Relaxed structures: Fmmm Cs2P3(001) on P21/c TaON(111)

2 cells of Cs2P3(001) on 2 of TaON(111), with [1-10] along [1-10]; the film is strained by +3.1% and −4.2% in the plane and +0.5% along its normal. The learned potential PET-MAD placed the film on the substrate, for up to three pairs of terminations. DFT then relaxed up to 6 Å on each side of the interface, with the rest of the substrate held and the rest of the film rigid, and the same atoms of each slab alone.

The interface (24 Cs, 56 N, 56 O, 36 P and 56 Ta atoms), relaxed in r2SCAN+rVV10:
228
Lattice="7.0629 0 0 1.1006 13.1448 0 0 0 57.6" pbc="T T F"
O 5.91 1.252 7.022
O 2.928 7.824 7.022
N 3.018 1.913 7.223
N 7.1 8.486 7.223
O 5.095 6.114 7.349
O 2.114 12.686 7.349
N 1.325 5.187 7.444
N 5.406 11.759 7.444
Ta 2.74 0.034 7.937
Ta 6.821 6.607 7.937
Ta 3.065 6.147 7.971
Ta 7.147 12.719 7.971
Ta 4.819 2.42 8.199
Ta 1.749 3.251 8.174
Ta 1.837 8.993 8.199
Ta 5.831 9.823 8.174
N 3.544 4.091 8.515
N 7.625 10.664 8.515
O 6.752 3.184 8.587
O 3.771 9.756 8.587
N 4.56 0.675 9.06
N 1.579 7.248 9.06
O 1.756 1.41 9.246
O 5.837 7.982 9.246
O 6.528 5.623 9.682
O 3.547 12.196 9.682
N 3.713 6.269 9.903
N 7.794 12.841 9.903
O 1.592 3.898 10.125
O 5.673 10.47 10.125
N 4.868 2.898 10.295
N 1.887 9.471 10.295
Ta 3.491 4.359 10.643
Ta 7.572 10.932 10.643
Ta 6.634 3.874 10.663
Ta 3.653 10.447 10.663
Ta 1.394 0.411 10.95
Ta 5.268 0.871 10.953
Ta 5.476 6.983 10.95
Ta 2.287 7.443 10.953
N 7.05 1.858 11.297
N 4.069 8.431 11.297
O 3.285 0.847 11.479
O 7.366 7.419 11.479
N 5.2 5.051 11.705
N 2.219 11.623 11.705
O 2.423 5.738 11.962
O 6.505 12.31 11.962
O 3.019 3.359 12.393
O 7.101 9.931 12.393
N 7.309 4.057 12.632
N 4.328 10.629 12.632
O 5.137 1.705 12.898
O 2.156 8.277 12.898
N 1.363 0.686 13.053
N 5.445 7.259 13.053
Ta 3.158 1.655 13.447
Ta 7.032 2.146 13.399
Ta 7.24 8.227 13.447
Ta 4.05 8.719 13.399
Ta 5.861 5.234 13.644
Ta 2.88 11.806 13.644
Ta 1.988 4.742 13.692
Ta 6.069 11.315 13.692
N 0.593 6.202 14.037
N 4.675 12.774 14.037
O 3.882 5.183 14.193
O 7.964 11.756 14.193
N 1.71 2.832 14.459
N 5.791 9.404 14.459
O 6 3.529 14.698
O 3.019 10.102 14.698
O 6.603 1.133 15.134
O 3.622 7.705 15.134
N 3.831 1.831 15.373
N 0.85 8.403 15.373
O 5.74 6.051 15.639
O 2.759 12.624 15.639
N 1.966 5.033 15.794
N 6.048 11.605 15.794
Ta 0.572 6.493 16.14
Ta 4.653 13.065 16.14
Ta 3.761 6.001 16.188
Ta 7.843 12.574 16.188
Ta 5.572 2.516 16.433
Ta 2.382 3.008 16.385
Ta 2.591 9.089 16.433
Ta 6.464 9.58 16.385
N 4.178 3.976 16.778
N 1.196 10.548 16.778
O 0.404 2.958 16.934
O 4.485 9.53 16.934
N 5.294 0.606 17.2
N 2.313 7.178 17.2
O 2.521 1.304 17.439
O 6.603 7.876 17.439
O 7.206 5.479 17.875
O 4.225 12.052 17.875
N 4.434 6.177 18.114
N 1.453 12.75 18.114
O 2.261 3.826 18.38
O 6.343 10.398 18.38
N 5.55 2.807 18.535
N 2.569 9.38 18.535
Ta 7.345 3.775 18.929
Ta 4.156 4.267 18.881
Ta 4.364 10.348 18.929
Ta 1.175 10.839 18.881
Ta 5.966 0.782 19.126
Ta 2.985 7.354 19.126
Ta 2.093 0.29 19.174
Ta 6.175 6.863 19.174
N 0.699 1.75 19.519
N 4.781 8.322 19.519
O 3.988 0.732 19.675
O 1.007 7.304 19.675
N 5.897 4.952 19.941
N 2.916 11.525 19.941
O 3.124 5.65 20.18
O 7.206 12.222 20.18
O 3.725 3.27 20.616
O 7.806 9.844 20.614
N 0.958 3.962 20.865
N 5.041 10.539 20.863
O 5.844 1.602 21.104
O 2.862 8.175 21.1
N 2.072 0.568 21.282
N 6.152 7.141 21.28
Ta 3.86 1.56 21.625
Ta 0.674 2.025 21.61
Ta 0.877 8.137 21.619
Ta 4.755 8.598 21.608
Ta 2.652 4.643 21.911
Ta 6.573 5.145 21.879
Ta 6.73 11.218 21.912
Ta 3.592 11.718 21.878
N 1.293 6.12 22.27
N 5.372 12.693 22.284
O 1.591 11.665 22.45
O 4.571 5.093 22.452
N 2.444 2.727 22.677
N 6.518 9.304 22.671
O 6.697 3.397 22.892
O 3.706 9.97 22.883
O 0.282 1.01 23.311
O 4.363 7.582 23.31
N 4.574 1.75 23.539
N 1.586 8.328 23.526
O 6.473 5.865 24.005
O 3.495 12.434 24.025
N 2.604 4.914 24.063
N 6.687 11.488 24.066
Ta 1.315 6.56 24.34
Ta 4.396 5.782 24.386
Ta 1.414 12.349 24.379
Ta 5.398 13.133 24.365
Ta 6.385 2.414 24.616
Ta 3.105 2.861 24.595
Ta 3.41 8.989 24.61
Ta 7.173 9.426 24.592
N 4.849 3.82 25.118
N 1.866 10.376 25.132
O 1.06 2.875 25.242
O 5.144 9.459 25.207
N 6.162 0.521 25.398
N 3.151 7.095 25.388
O 3.257 1.206 25.618
O 7.345 7.77 25.607
Cs 1.305 1.167 27.987
Cs 1.809 7.791 28.197
P 1.563 4.441 29.732
P 2.178 11.053 29.745
P 2.779 3.05 30.811
P 7.427 5.837 30.833
P 3.386 9.655 30.834
P 8.023 12.439 30.827
Cs 6.381 2.655 31.823
Cs 3.848 6.246 31.801
Cs 6.965 9.24 31.823
Cs 4.427 12.836 31.825
P 2.791 3.037 32.952
P 7.452 5.868 32.972
P 3.362 9.615 32.973
P 8.014 12.448 32.966
P 1.604 4.458 34.061
P 2.154 11.03 34.061
Cs 5.13 4.457 35.626
Cs 5.68 11.029 35.626
Cs 1.328 1.169 35.708
Cs 1.879 7.741 35.708
P 4.859 1.169 37.272
P 5.409 7.741 37.272
P 3.597 2.52 38.357
P 6.672 6.393 38.358
P 4.147 9.092 38.357
P 7.223 12.965 38.358
Cs 7.049 3.033 39.429
Cs 3.217 5.876 39.431
Cs 7.6 9.605 39.429
Cs 3.767 12.449 39.431
P 3.593 2.517 40.503
P 6.672 6.393 40.504
P 4.143 9.089 40.503
P 7.222 12.965 40.504
P 4.86 1.172 41.588
P 5.41 7.744 41.588
Cs 1.323 1.17 43.153
Cs 5.135 4.455 43.235
Cs 1.874 7.743 43.153
Cs 5.685 11.027 43.235
P 1.602 4.455 44.799
P 2.153 11.027 44.799
P 2.821 3.065 45.888
P 7.439 5.843 45.888
P 3.372 9.638 45.888
P 7.989 12.416 45.888
Cs 6.407 2.648 46.979
Cs 3.863 6.26 46.978
Cs 6.957 9.22 46.979
Cs 4.414 12.833 46.978
P 2.812 3.071 48.028
P 7.452 5.836 48.029
P 3.363 9.644 48.028
P 8.002 12.409 48.029
P 1.604 4.456 49.11
P 2.155 11.028 49.11
Cs 1.33 1.169 50.571
Cs 1.88 7.742 50.571

The strained slab of Fmmm Cs2P3(001) alone (24 Cs and 36 P atoms), relaxed in r2SCAN+rVV10:
60
Lattice="7.0629 0 0 1.1006 13.1448 0 0 0 35.84" pbc="T T F"
Cs 1.319 1.165 6.877
Cs 1.875 7.737 6.877
P 1.597 4.448 8.228
P 2.151 11.02 8.228
P 2.855 3.082 9.318
P 7.412 5.82 9.321
P 3.406 9.653 9.319
P 7.963 12.39 9.32
Cs 6.417 2.665 10.395
Cs 3.849 6.232 10.394
Cs 6.969 9.238 10.398
Cs 4.401 12.804 10.394
P 2.785 3.018 11.467
P 7.479 5.876 11.47
P 3.338 9.592 11.469
P 8.03 12.449 11.469
P 1.605 4.45 12.559
P 2.155 11.022 12.559
Cs 5.131 4.449 14.123
Cs 5.682 11.021 14.123
Cs 1.33 1.161 14.206
Cs 1.88 7.733 14.206
P 4.86 1.161 15.77
P 5.411 7.733 15.77
P 3.599 2.512 16.855
P 6.674 6.385 16.856
P 4.149 9.085 16.855
P 7.224 12.957 16.856
Cs 7.051 3.025 17.927
Cs 3.218 5.868 17.929
Cs 7.601 9.597 17.927
Cs 3.769 12.441 17.929
P 3.595 2.509 19.001
P 6.673 6.385 19.002
P 4.145 9.081 19.001
P 7.224 12.957 19.002
P 4.862 1.164 20.086
P 5.412 7.736 20.086
Cs 1.325 1.163 21.65
Cs 5.136 4.447 21.733
Cs 1.875 7.735 21.65
Cs 5.687 11.02 21.733
P 1.604 4.447 23.297
P 2.154 11.019 23.297
P 2.823 3.058 24.386
P 7.44 5.835 24.385
P 3.373 9.63 24.386
P 7.99 12.408 24.385
Cs 6.408 2.64 25.477
Cs 3.865 6.253 25.476
Cs 6.958 9.212 25.477
Cs 4.415 12.825 25.476
P 2.814 3.064 26.526
P 7.453 5.829 26.527
P 3.364 9.636 26.526
P 8.004 12.401 26.527
P 1.606 4.448 27.608
P 2.156 11.02 27.608
Cs 1.331 1.162 29.069
Cs 1.882 7.734 29.069
